Relaxed crystal structures

PdSbTe (P213), relaxed in PBE:
{"group": "P2_13", "cell": {"a": 6.641}, "sites": [["Pd", "4a", 0.2463, 0.2463, 0.2463], ["Sb", "4a", 0.6228, 0.6228, 0.6228], ["Te", "4a", 0.876, 0.876, 0.876]]}

HfRuSb (F-43m), relaxed in PBE:
{"group": "F-43m", "cell": {"a": 6.321}, "sites": [["Hf", "4a", 0, 0, 0], ["Sb", "4b", 0.5, 0.5, 0.5], ["Ru", "4c", 0.25, 0.25, 0.25]]}

TaRuSb (F-43m), relaxed in PBE:
{"group": "F-43m", "cell": {"a": 6.188}, "sites": [["Ta", "4a", 0, 0, 0], ["Sb", "4b", 0.5, 0.5, 0.5], ["Ru", "4c", 0.25, 0.25, 0.25]]}

Ru2MnSb (Fm-3m), relaxed in PBE:
{"group": "Fm-3m", "cell": {"a": 6.237}, "sites": [["Mn", "4a", 0, 0, 0], ["Sb", "4b", 0.5, 0.5, 0.5], ["Ru", "8c", 0.25, 0.25, 0.25]]}

Ta2OsIrSb2 (I-42d), relaxed in PBE:
{"group": "I-42d", "cell": {"a": 6.24, "c": 12.464}, "sites": [["Os", "4a", 0, 0, 0], ["Ir", "4b", 0, 0, 0.5], ["Ta", "8d", 0.2477, 0.25, 0.125], ["Sb", "8d", 0.7515, 0.25, 0.125]]}

TaOsSb (F-43m), relaxed in PBE:
{"group": "F-43m", "cell": {"a": 6.228}, "sites": [["Ta", "4a", 0, 0, 0], ["Sb", "4b", 0.5, 0.5, 0.5], ["Os", "4c", 0.25, 0.25, 0.25]]}

HfTaRu2Sb2 (I-42d), relaxed in PBE:
{"group": "I-42d", "cell": {"a": 6.251, "c": 12.521}, "sites": [["Hf", "4a", 0, 0, 0], ["Ta", "4b", 0, 0, 0.5], ["Ru", "8d", 0.2627, 0.25, 0.125], ["Sb", "8c", 0, 0, 0.2474]]}

Ru2TiSb (I4/mmm), relaxed in PBE:
{"group": "I4/mmm", "cell": {"a": 4.536, "c": 6.113}, "sites": [["Ru", "4d", 0, 0.5, 0.25], ["Ti", "2a", 0, 0, 0], ["Sb", "2b", 0, 0, 0.5]]}

ZrTaRu2Sb2 (I-42d), relaxed in PBE:
{"group": "I-42d", "cell": {"a": 6.263, "c": 12.539}, "sites": [["Zr", "4a", 0, 0, 0], ["Ta", "4b", 0, 0, 0.5], ["Ru", "8d", 0.2642, 0.25, 0.125], ["Sb", "8c", 0, 0, 0.2477]]}

Ta2ReRuSb2 (I-42d), relaxed in PBE:
{"group": "I-42d", "cell": {"a": 6.239, "c": 12.474}, "sites": [["Re", "4a", 0, 0, 0], ["Ru", "4b", 0, 0, 0.5], ["Ta", "8d", 0.2514, 0.25, 0.125], ["Sb", "8d", 0.7494, 0.25, 0.125]]}

Ta2B2Sb (P4/mbm), relaxed in PBE:
{"group": "P4/mbm", "cell": {"a": 6.308, "c": 3.379}, "sites": [["Sb", "2a", 0, 0, 0], ["Ta", "4h", 0.1815, 0.6815, 0.5], ["B", "4g", 0.4027, 0.9027, 0]]}

Ta2RuRhSb2 (I-42d), relaxed in PBE:
{"group": "I-42d", "cell": {"a": 6.2, "c": 12.389}, "sites": [["Ru", "4a", 0, 0, 0], ["Rh", "4b", 0, 0, 0.5], ["Ta", "8d", 0.244, 0.25, 0.125], ["Sb", "8d", 0.7465, 0.25, 0.125]]}
